Relaxed structures from a DFT study of an O vacancy near the interface of amorphous HfO2 on amorphous InGa3Zn2O8

They can include metastable forms and reference structures, such as a clean host or a free molecule. Learned potentials proposed many of the starting structures, and made any amorphous part.

A periodic cell (Ga30Hf40In10O159Zn20, charge +2), relaxed in r2SCAN:
259
Lattice="11 0 0 0 11 0 0 0 25.96" pbc="T T T"
O 6.111 8.313 0.086
O 0.503 1.367 0.51
Ga 1.794 9.539 0.58
O 4.471 10.943 0.661
O 3.517 5.9 0.845
O 0.426 6.116 0.761
In 9.607 2.485 0.907
O 3.349 8.538 0.943
O 0.194 8.578 0.906
Zn 4.929 1.849 1.029
O 7.804 9.701 1.409
Zn 7.303 0.697 1.749
Zn 7.078 7.788 1.737
In 9.859 10.006 1.746
O 7.062 5.704 1.866
Ga 1.505 1.405 2.126
Ga 4.555 9.699 2.05
O 1.272 10.513 2.072
O 3.355 1.855 2.246
O 6.37 2.49 2.259
Ga 0.188 7.103 2.319
O 9.216 7.392 2.258
O 9.332 0.963 2.5
O 9.007 3.717 2.516
O 1.059 3.161 2.581
In 3.397 6.817 2.695
Zn 5.923 4.324 2.831
Ga 8.816 5.53 2.77
O 5.248 7.988 2.871
O 5.88 10.929 2.987
O 1.622 7.87 3.126
Zn 2.941 3.367 3.431
O 4.204 4.902 3.549
O 10.667 5.723 3.469
O 3.529 9.986 3.614
Zn 7.866 2.643 3.689
Zn 4.2 0.826 3.77
Ga 1.655 9.727 3.769
O 10.21 9.642 3.871
Ga 0.33 4.108 3.958
O 1.258 0.754 4.174
In 10.174 0.778 4.539
O 8.259 6.081 4.461
In 9.072 8.002 4.528
Ga 6.827 10.633 4.507
Ga 5.445 7.933 4.74
O 6.592 3.685 4.819
O 7.126 8.865 4.752
O 1.915 4.375 4.93
O 3.432 6.995 4.915
O 8.081 0.984 4.969
O 10.268 2.993 5.013
O 3.696 2.099 5.108
Ga 3.505 5.193 5.375
Ga 7.184 5.208 5.625
O 1.587 9.316 5.596
O 5.83 6.429 5.711
O 5.861 0.294 5.932
In 1.964 1.302 6.075
Zn 5.126 2.925 6.098
Ga 2.771 8.114 6.212
O 4.609 8.711 6.385
O 9.782 7.91 6.467
O 10.843 0.335 6.58
Ga 7.489 1.106 6.815
Ga 10.469 3.42 6.801
Zn 0.026 9.333 6.76
O 4.217 4.527 6.923
Ga 4.797 10.401 7.132
O 7.919 5.199 7.306
O 10.526 5.157 7.332
O 3.077 0.035 7.381
O 1.067 2.664 7.351
Zn 5.689 7.224 7.446
O 6.352 2.386 7.5
O 9.109 2.328 7.559
Ga 9.139 6.633 7.64
O 2.071 7.43 7.745
O 8.368 10.744 7.756
Ga 9.958 0.657 8.225
O 7.443 7.667 8.201
Zn 0.935 5.887 8.323
O 5.866 10.488 8.587
In 7.729 3.615 8.701
O 0.442 9.831 8.68
Ga 4.24 4.652 8.865
O 4.583 6.648 8.915
Ga 7.485 9.429 8.859
Ga 2.244 10.352 8.918
Zn 1.785 2.675 9.061
Zn 5.475 1.565 9.168
O 3.799 2.844 9.155
O 10.233 6.925 9.225
Ga 2.891 7.394 9.487
O 3.533 9.191 9.537
O 2.397 5.459 9.614
O 6.043 4.605 9.661
O 1.977 0.785 9.982
O 9.933 1.023 10.046
O 7.2 2.03 10.039
Ga 10.749 8.714 10.041
O 8.966 9.351 10.124
In 6.338 6.643 10.233
O 8.882 4.174 10.449
O 6.438 8.844 10.463
O 1.39 7.867 10.611
Ga 9.578 5.885 10.689
Ga 4.89 9.899 10.713
O 4.875 0.717 10.788
O 1.141 3.144 10.783
Ga 8.319 0.931 11.01
Zn 0.517 0.462 11.162
In 3.343 1.99 11.239
O 8.172 6.882 11.178
Ga 1.857 4.798 11.448
Zn 7.2 3.477 11.53
O 3.57 4.029 11.671
O 10.991 5.333 11.693
Ga 7.968 8.82 11.688
O 5.064 6.703 11.879
O 0.092 9.611 11.854
In 10.26 3.15 12.021
O 7.701 10.682 12.204
O 4.525 9.378 12.408
O 8.325 2.115 12.484
Ga 4.738 5.075 12.54
Ga 1.15 8.046 12.504
O 10.957 1.295 12.823
O 2.12 6.323 12.827
O 2.788 0.922 12.928
O 6.25 4.146 12.977
Zn 5.702 8.065 13.205
O 1.296 3.73 13.33
O 10.594 7.415 13.4
O 7.603 8.246 13.375
Zn 10.354 10.409 13.466
Zn 3.45 10.216 13.652
O 9.71 4.198 13.811
Hf 0.247 5.526 13.875
Hf 7.402 0.814 14.082
Hf 1.542 1.941 14.1
O 2.108 8.624 14.061
O 4.295 5.235 14.381
Zn 8.924 7.451 14.53
O 5.712 2.028 14.695
Hf 3.177 6.92 14.71
O 8.906 10.68 14.734
Hf 5.748 4.018 15.037
O 4.914 7.944 14.967
O 0.515 10.798 15.051
O 8.449 2.14 15.334
O 6.108 10.617 15.254
O 1.654 5.67 15.371
O 3.014 2.432 15.489
O 3.284 10.57 15.548
O 7.331 5.071 15.594
O 10.065 5.957 15.613
O 0.373 2.203 15.751
Hf 9.133 4.086 15.809
Hf 9.922 0.849 16.11
Hf 4.586 0.985 16.101
O 7.939 7.881 16.145
Hf 1.547 9.459 16.144
Hf 6.16 8.865 16.403
O 2.694 7.68 16.589
O 10.977 8.114 16.696
O 5.407 3.96 17.028
Hf 1.815 2.986 17.138
O 10.95 4.122 17.062
Hf 0.671 6.213 17.077
O 5.472 7.19 17.538
O 10.091 10.386 17.509
O 5.935 1.202 17.604
O 8.431 4.276 17.723
Hf 9.117 8.498 17.721
Hf 6.842 5.63 17.785
O 9.492 1.831 17.892
O 3.483 1.859 17.876
O 4.925 9.721 17.908
O 7.473 9.701 17.889
O 2.087 10.074 17.914
O 2.189 4.818 18.008
Hf 3.69 8.081 18.406
O 1.032 1.784 18.553
O 8.222 6.854 18.678
Hf 5.267 2.848 18.775
Hf 10.04 3.645 18.901
O 10.739 5.758 18.912
O 1.648 7.475 18.94
Hf 6.356 10.916 19.187
Hf 9.994 0.408 19.27
Hf 2.623 0.506 19.295
O 6.077 4.778 19.431
O 10.107 8.445 19.536
O 3.861 6.502 19.684
O 6.889 2.1 19.787
Hf 1.768 5.58 19.889
O 4.594 0.917 19.988
O 3.23 9.408 20.062
O 8.284 10.784 20.137
O 0.706 10.782 20.194
O 0.711 3.884 20.329
O 8.84 4.536 20.273
O 4.138 3.441 20.37
Hf 9.411 6.516 20.438
Hf 0.973 8.764 20.4
O 9.819 2.081 20.47
O 6.051 9.693 20.922
O 2.327 1.567 21.138
Hf 4.753 5.319 21.127
O 0.374 6.809 21.225
Hf 7.612 3.248 21.267
O 7.943 7.65 21.329
Hf 0.53 2.276 21.549
O 2.659 5.597 21.712
Hf 7.959 9.621 21.816
Hf 4.206 1.941 21.91
Hf 4.291 8.987 21.863
O 6.617 4.874 22.03
O 10.087 9.424 21.963
O 2.222 8.466 22.079
O 5.244 7.116 22.154
O 6.238 2.081 22.477
O 9.09 5.753 22.49
O 4.174 10.898 22.512
O 4.262 3.915 22.776
O 8.725 2.822 22.913
Hf 1.555 6.774 22.943
Hf 7.26 6.617 22.973
O 0.532 3.461 23.127
O 0.341 0.942 23.287
O 8.466 10.905 23.449
O 7.201 8.61 23.558
Hf 10.51 10.166 23.686
Hf 9.715 4.366 23.925
O 3.237 1.788 23.999
O 0.47 8.326 24.057
O 4.121 8.858 24.074
O 0.239 5.835 24.245
Hf 7.28 1.919 24.267
O 2.921 6.214 24.421
Hf 3.953 10.9 24.548
O 6.062 0.191 24.583
Hf 1.223 2.18 24.732
Hf 4.283 4.145 24.651
O 5.643 5.767 24.811
O 8.565 6.337 24.916
O 1.967 10.566 25.064
O 8.139 3.648 25.21
O 9.418 9.287 25.249
Hf 7.408 9.816 25.201
Hf 10.31 7.336 25.346
O 5.564 2.809 25.358
Hf 4.426 7.402 25.407
O 10.726 3.483 25.463
O 2.452 3.726 25.497
O 8.182 0.996 25.942
Zn 7.22 5.176 25.945
Ga 1.859 5.41 25.865

A periodic cell (Ga30Hf40In10O159Zn20, charge +1, net moment 1 μB), relaxed in r2SCAN:
259
Lattice="11 0 0 0 11 0 0 0 25.96" pbc="T T T"
O 0.472 1.388 0.531
Ga 1.687 9.431 0.514
O 4.462 10.913 0.625
Ga 1.227 4.218 0.824
O 4.402 5.69 0.75
O 9.944 6.034 0.812
O 0.132 8.389 0.766
In 9.497 2.402 0.949
O 3.289 8.461 0.851
Zn 4.794 1.847 1.01
O 7.762 9.839 1.19
O 1.658 5.881 1.314
O 7.147 5.822 1.613
Zn 7.257 0.705 1.72
Zn 7.048 7.906 1.722
In 9.766 9.759 1.937
O 1.111 10.405 2
O 6.231 2.615 2.086
Zn 5.646 4.594 2.056
Ga 0.272 6.904 2.065
Ga 4.466 9.688 2.053
Ga 1.425 1.301 2.177
O 3.24 1.838 2.259
O 9.247 0.843 2.433
O 0.945 3.26 2.418
O 8.92 3.683 2.505
Ga 8.835 5.575 2.507
In 3.28 6.678 2.469
O 8.942 7.794 2.475
O 5.189 8.003 2.754
O 5.823 10.949 2.977
O 1.537 7.853 3.056
O 4.244 4.911 3.446
O 10.573 5.803 3.411
Zn 3.043 3.311 3.53
O 3.378 10.005 3.532
Zn 7.537 2.858 3.575
Ga 1.478 9.609 3.727
Zn 4.138 0.771 3.811
Ga 0.327 4.23 3.947
O 10.295 9.678 4.039
O 1.147 0.872 4.056
O 8.149 5.984 4.289
In 10.064 0.854 4.484
Ga 6.768 10.607 4.513
Ga 5.342 7.882 4.644
In 8.997 7.922 4.552
O 1.976 4.464 4.771
O 3.414 7.067 4.796
O 7.016 8.827 4.758
O 8.007 0.969 4.934
O 10.337 3.046 4.968
O 3.617 2.064 5.114
O 6.568 3.512 5.063
Ga 3.625 5.278 5.285
Ga 7.139 5.159 5.527
O 5.722 6.354 5.635
O 1.6 9.402 5.598
O 5.787 0.299 5.924
In 1.863 1.238 6.037
Zn 5.023 2.894 6.163
Ga 2.743 8.125 6.16
O 4.572 8.695 6.375
O 10.793 0.38 6.541
O 9.73 7.91 6.469
Ga 7.433 1.161 6.748
Zn 10.956 9.375 6.655
Ga 10.446 3.43 6.765
O 4.109 4.528 6.9
Ga 4.751 10.386 7.127
O 1.052 2.689 7.31
O 7.851 5.235 7.255
O 10.487 5.169 7.298
O 3.047 0.068 7.382
Zn 5.674 7.217 7.366
O 9.064 2.359 7.514
O 6.276 2.35 7.562
Ga 9.095 6.62 7.623
O 2.047 7.418 7.696
O 8.295 10.79 7.745
Ga 9.899 0.683 8.189
O 7.39 7.673 8.203
Zn 0.92 5.886 8.258
O 0.395 9.838 8.631
O 5.789 10.451 8.616
In 7.681 3.638 8.652
Ga 4.213 4.673 8.828
Ga 7.449 9.449 8.831
O 4.564 6.656 8.873
Ga 2.191 10.362 8.88
Zn 1.755 2.681 9.021
Zn 5.452 1.553 9.181
O 3.763 2.873 9.166
O 10.203 6.923 9.203
Ga 2.863 7.403 9.437
O 3.475 9.197 9.516
O 2.367 5.482 9.604
O 6.019 4.619 9.668
O 1.946 0.789 9.97
O 9.899 1.051 10.022
Ga 10.72 8.709 9.98
O 7.178 2.066 10.05
O 8.947 9.364 10.098
In 6.328 6.673 10.177
O 8.869 4.185 10.427
O 6.425 8.859 10.47
O 1.348 7.875 10.59
Ga 4.861 9.913 10.641
Ga 9.558 5.897 10.665
O 4.856 0.731 10.809
O 1.126 3.16 10.764
Ga 8.296 0.963 10.996
Zn 0.468 0.468 11.12
In 3.306 2.01 11.202
O 8.155 6.891 11.178
Ga 1.842 4.82 11.407
Zn 7.177 3.516 11.483
O 3.543 4.039 11.702
O 10.966 5.344 11.697
Ga 7.959 8.839 11.656
O 5.061 6.704 11.85
O 0.07 9.629 11.855
In 10.236 3.18 11.998
O 7.717 10.709 12.206
O 4.466 9.367 12.34
O 8.304 2.148 12.489
Ga 4.745 5.081 12.512
Ga 1.13 8.073 12.474
O 10.942 1.324 12.799
O 2.106 6.351 12.819
O 2.786 0.963 12.925
O 6.281 4.19 12.976
Zn 5.675 8.092 13.135
O 1.28 3.751 13.323
O 7.568 8.289 13.349
O 10.59 7.423 13.406
Zn 10.35 10.45 13.446
Zn 3.444 10.248 13.587
O 9.706 4.212 13.85
Hf 0.247 5.533 13.867
O 2.095 8.647 14.048
Hf 7.411 0.851 14.053
Hf 1.517 1.961 14.074
O 4.322 5.254 14.378
Zn 8.921 7.492 14.447
O 5.71 2.065 14.677
Hf 3.18 6.933 14.664
O 8.918 10.724 14.729
O 4.913 7.963 14.928
Hf 5.795 4.051 15.007
O 0.537 10.87 15.041
O 6.107 10.647 15.217
O 8.431 2.181 15.35
O 1.683 5.665 15.354
O 2.988 2.424 15.488
O 3.324 10.574 15.501
O 10.108 5.967 15.645
O 0.333 2.285 15.724
O 7.372 5.083 15.65
Hf 9.189 4.1 15.853
Hf 9.923 0.908 16.09
Hf 4.584 1.016 16.066
O 7.953 7.934 16.059
Hf 1.585 9.507 16.093
Hf 6.155 8.89 16.335
O 2.704 7.683 16.569
O 0.014 8.164 16.637
O 5.439 3.98 17.026
Hf 0.733 6.263 17.04
Hf 1.817 3.016 17.13
O 10.974 4.136 17.108
O 5.493 7.186 17.511
O 10.111 10.445 17.478
O 5.94 1.213 17.57
Hf 9.14 8.581 17.585
O 8.477 4.337 17.82
Hf 6.82 5.61 17.763
O 7.493 9.76 17.792
O 3.496 1.893 17.872
O 9.513 1.888 17.896
O 4.943 9.705 17.872
O 2.114 10.137 17.865
O 2.213 4.832 18.005
Hf 3.713 8.068 18.38
O 1.036 1.819 18.557
O 8.223 6.944 18.596
Hf 5.294 2.831 18.767
Hf 10.08 3.679 18.949
O 10.796 5.77 18.863
O 1.668 7.509 18.918
Hf 6.391 10.914 19.144
Hf 10.031 0.449 19.247
Hf 2.659 0.527 19.276
O 6.119 4.75 19.441
O 10.134 8.506 19.418
O 3.853 6.453 19.648
O 6.945 2.116 19.755
Hf 1.777 5.618 19.892
O 4.642 0.916 19.956
O 3.244 9.433 20.026
O 8.329 10.765 20.089
Hf 9.482 6.657 20.188
O 0.737 10.819 20.174
O 4.172 3.417 20.389
O 0.742 3.896 20.372
Hf 1.005 8.791 20.413
O 9.825 2.108 20.498
O 8.995 4.67 20.495
O 6.117 9.593 20.786
O 2.365 1.58 21.127
Hf 4.718 5.267 21.125
Hf 7.621 3.296 21.244
O 0.386 6.832 21.195
O 8.222 7.473 21.549
Hf 0.568 2.258 21.556
O 2.657 5.574 21.704
Hf 8.024 9.537 21.734
Hf 4.318 9.042 21.816
O 10.242 9.331 21.849
Hf 4.227 1.977 21.961
O 6.664 4.955 21.98
O 5.146 7.126 22.041
O 2.265 8.459 22.038
O 6.261 2.168 22.432
O 4.276 10.918 22.467
O 4.247 3.945 22.871
O 8.664 2.994 22.973
Hf 6.931 6.722 22.992
Hf 1.664 6.78 23.021
O 0.372 0.811 23.218
O 0.534 3.283 23.261
O 8.561 10.749 23.282
O 6.922 8.748 23.355
Hf 10.548 10.033 23.599
O 3.217 1.668 23.916
O 0.098 5.839 23.966
O 4.099 8.871 24.02
Hf 9.814 4.251 24.102
O 0.626 8.321 24.133
O 8.563 6.115 24.253
Hf 7.097 2.135 24.354
O 3.087 6.233 24.366
O 6.034 0.327 24.524
Hf 3.991 10.832 24.53
O 5.775 5.883 24.553
Hf 1.342 1.888 24.721
Hf 4.119 4.392 24.779
O 9.268 9.015 24.959
Hf 7.412 9.917 25.074
O 1.966 10.668 25.122
Hf 10.178 7.233 25.175
O 5.493 2.974 25.339
O 8.239 3.637 25.385
Hf 4.487 7.4 25.421
O 2.497 3.475 25.656
O 10.838 3.591 25.686
Zn 7.301 5.304 25.744
O 8.168 1.028 25.751
O 6.2 8.34 25.877

A periodic cell (Ga30Hf40In10O159Zn20, charge +2), relaxed in r2SCAN:
259
Lattice="11 0 0 0 11 0 0 0 25.96" pbc="T T T"
O 0.463 1.388 0.539
Ga 1.684 9.43 0.514
O 4.482 10.915 0.634
Ga 1.232 4.217 0.825
O 4.403 5.704 0.774
O 9.95 6.039 0.825
O 0.129 8.392 0.783
In 9.495 2.403 0.947
O 3.288 8.464 0.864
Zn 4.791 1.855 0.998
O 7.767 9.833 1.202
O 1.662 5.875 1.333
O 7.15 5.819 1.617
Zn 7.252 0.7 1.712
Zn 7.048 7.901 1.719
In 9.765 9.757 1.939
Zn 5.634 4.601 2.047
O 1.107 10.404 2.009
O 6.216 2.624 2.098
Ga 0.278 6.902 2.072
Ga 4.467 9.687 2.051
Ga 1.424 1.299 2.175
O 3.24 1.833 2.26
O 9.246 0.844 2.442
O 0.955 3.259 2.426
O 8.93 3.683 2.511
Ga 8.84 5.58 2.504
In 3.285 6.682 2.469
O 8.938 7.792 2.484
O 5.189 8.008 2.769
O 5.834 10.956 2.984
O 1.541 7.85 3.069
O 10.573 5.805 3.422
Zn 3.026 3.312 3.522
O 4.236 4.903 3.457
O 3.385 10.013 3.535
Zn 7.527 2.891 3.562
Ga 1.489 9.609 3.724
Zn 4.147 0.78 3.802
Ga 0.318 4.227 3.945
O 10.282 9.679 4.046
O 1.144 0.872 4.061
O 8.152 5.979 4.294
In 10.062 0.853 4.482
Ga 6.769 10.607 4.518
In 8.996 7.916 4.553
Ga 5.348 7.881 4.651
O 1.964 4.452 4.782
O 3.418 7.059 4.802
O 7.02 8.831 4.766
O 8.014 0.953 4.949
O 10.337 3.039 4.971
O 3.612 2.062 5.115
O 6.577 3.508 5.073
Ga 3.606 5.269 5.284
Ga 7.142 5.159 5.534
O 5.736 6.362 5.642
O 1.602 9.403 5.594
O 5.78 0.305 5.919
In 1.861 1.235 6.032
Zn 5.023 2.891 6.162
Ga 2.744 8.124 6.154
O 4.57 8.699 6.368
O 10.796 0.374 6.537
O 9.735 7.902 6.465
Zn 10.958 9.368 6.65
Ga 7.432 1.158 6.752
Ga 10.446 3.426 6.766
O 4.114 4.529 6.891
Ga 4.749 10.388 7.122
O 1.047 2.672 7.31
O 7.864 5.228 7.255
O 10.493 5.161 7.302
O 3.043 0.065 7.371
Zn 5.673 7.219 7.369
O 9.063 2.354 7.51
O 6.278 2.348 7.56
Ga 9.097 6.619 7.625
O 2.046 7.418 7.685
O 8.299 10.784 7.736
Ga 9.9 0.676 8.181
O 7.395 7.673 8.189
Zn 0.916 5.89 8.268
O 0.397 9.834 8.621
O 5.796 10.454 8.599
In 7.682 3.634 8.655
Ga 4.211 4.676 8.824
Ga 7.449 9.445 8.825
O 4.561 6.661 8.867
Ga 2.19 10.362 8.876
Zn 1.758 2.687 9.018
Zn 5.454 1.561 9.181
O 3.763 2.876 9.151
O 10.204 6.923 9.198
Ga 2.861 7.404 9.43
O 3.478 9.199 9.498
O 6.017 4.626 9.64
O 2.368 5.483 9.594
O 1.942 0.792 9.955
O 9.904 1.042 10.007
Ga 10.721 8.715 9.982
O 7.179 2.068 10.051
O 8.946 9.363 10.086
In 6.323 6.67 10.179
O 8.867 4.187 10.416
O 6.423 8.859 10.454
O 1.351 7.876 10.578
Ga 4.858 9.911 10.639
Ga 9.557 5.896 10.666
O 4.841 0.729 10.788
O 1.132 3.163 10.757
Ga 8.306 0.966 10.992
Zn 0.474 0.47 11.116
In 3.301 2.013 11.2
O 8.153 6.894 11.16
Ga 1.845 4.821 11.412
Zn 7.195 3.513 11.497
Ga 7.956 8.844 11.649
O 3.55 4.042 11.684
O 10.964 5.34 11.69
O 5.058 6.703 11.844
O 0.068 9.625 11.839
In 10.248 3.182 12.011
O 7.713 10.712 12.192
O 4.468 9.366 12.334
O 8.324 2.147 12.481
Ga 4.744 5.08 12.514
Ga 1.132 8.068 12.469
O 10.948 1.318 12.788
O 2.105 6.345 12.808
O 2.784 0.958 12.915
O 6.281 4.189 12.97
Zn 5.676 8.09 13.136
O 1.276 3.745 13.314
O 7.571 8.285 13.336
O 10.587 7.42 13.392
Zn 10.358 10.448 13.442
Zn 3.446 10.245 13.587
O 9.703 4.217 13.846
Hf 0.246 5.534 13.868
O 2.096 8.644 14.037
Hf 7.412 0.848 14.056
Hf 1.522 1.954 14.078
O 4.322 5.254 14.373
Zn 8.92 7.491 14.446
O 5.712 2.065 14.675
Hf 3.182 6.935 14.665
O 8.924 10.723 14.721
O 4.914 7.965 14.924
Hf 5.795 4.05 15.01
O 0.545 10.877 15.033
O 6.112 10.646 15.214
O 8.431 2.179 15.345
O 1.683 5.667 15.351
O 2.989 2.423 15.484
O 3.325 10.573 15.497
O 7.372 5.082 15.649
O 10.108 5.967 15.64
O 0.331 2.291 15.719
Hf 9.189 4.099 15.855
Hf 9.925 0.909 16.088
Hf 4.585 1.016 16.066
O 7.954 7.938 16.055
Hf 1.584 9.509 16.095
Hf 6.156 8.89 16.338
O 2.706 7.688 16.565
O 0.015 8.164 16.633
O 5.438 3.98 17.023
Hf 0.733 6.263 17.041
Hf 1.818 3.02 17.13
O 10.974 4.139 17.108
O 5.492 7.186 17.508
O 10.115 10.446 17.475
O 5.939 1.213 17.572
Hf 9.141 8.582 17.583
O 8.477 4.337 17.819
Hf 6.821 5.611 17.762
O 7.494 9.761 17.793
O 3.496 1.894 17.869
O 9.513 1.888 17.894
O 4.943 9.706 17.873
O 2.111 10.141 17.864
O 2.212 4.835 18.006
Hf 3.713 8.068 18.38
O 1.036 1.828 18.559
O 8.224 6.945 18.593
Hf 5.293 2.832 18.766
Hf 10.081 3.679 18.95
O 10.796 5.769 18.866
O 1.668 7.508 18.916
Hf 6.388 10.912 19.144
Hf 10.024 0.448 19.247
Hf 2.654 0.531 19.274
O 6.117 4.752 19.44
O 10.134 8.507 19.417
O 3.854 6.457 19.651
O 6.942 2.116 19.759
Hf 1.776 5.618 19.894
O 4.638 0.917 19.959
O 3.24 9.432 20.026
O 8.325 10.764 20.093
Hf 9.48 6.659 20.187
O 0.731 10.821 20.174
O 4.169 3.419 20.388
O 0.741 3.897 20.38
Hf 1.004 8.792 20.41
O 9.822 2.108 20.5
O 8.993 4.671 20.495
O 6.113 9.591 20.791
O 2.362 1.578 21.131
Hf 4.719 5.269 21.12
Hf 7.624 3.294 21.245
O 0.386 6.835 21.198
O 8.214 7.473 21.55
Hf 0.566 2.258 21.558
O 2.657 5.579 21.707
Hf 8.017 9.537 21.738
Hf 4.311 9.04 21.813
O 10.231 9.327 21.854
Hf 4.227 1.974 21.954
O 6.662 4.953 21.982
O 2.258 8.466 22.044
O 5.143 7.126 22.051
O 6.26 2.169 22.439
O 4.276 10.915 22.471
O 4.244 3.942 22.869
O 8.663 2.994 22.981
Hf 6.93 6.717 22.99
Hf 1.661 6.784 23.019
O 0.376 0.804 23.228
O 0.534 3.276 23.272
O 8.555 10.749 23.295
O 6.925 8.743 23.369
Hf 10.54 10.032 23.598
O 3.221 1.67 23.92
O 0.094 5.844 23.968
O 4.095 8.871 24.029
Hf 9.818 4.25 24.104
O 0.629 8.327 24.152
O 8.561 6.117 24.265
Hf 7.096 2.136 24.354
O 3.08 6.227 24.378
O 6.038 0.329 24.53
Hf 3.999 10.834 24.53
O 5.768 5.881 24.563
Hf 1.347 1.881 24.725
Hf 4.114 4.39 24.766
O 9.269 9.02 24.977
Hf 7.409 9.911 25.077
O 1.982 10.681 25.148
Hf 10.176 7.234 25.181
O 5.493 2.978 25.348
O 8.242 3.635 25.393
Hf 4.484 7.399 25.418
O 2.503 3.469 25.668
O 10.837 3.599 25.698
Zn 7.3 5.302 25.744
O 8.156 1.033 25.777
O 6.193 8.344 25.894
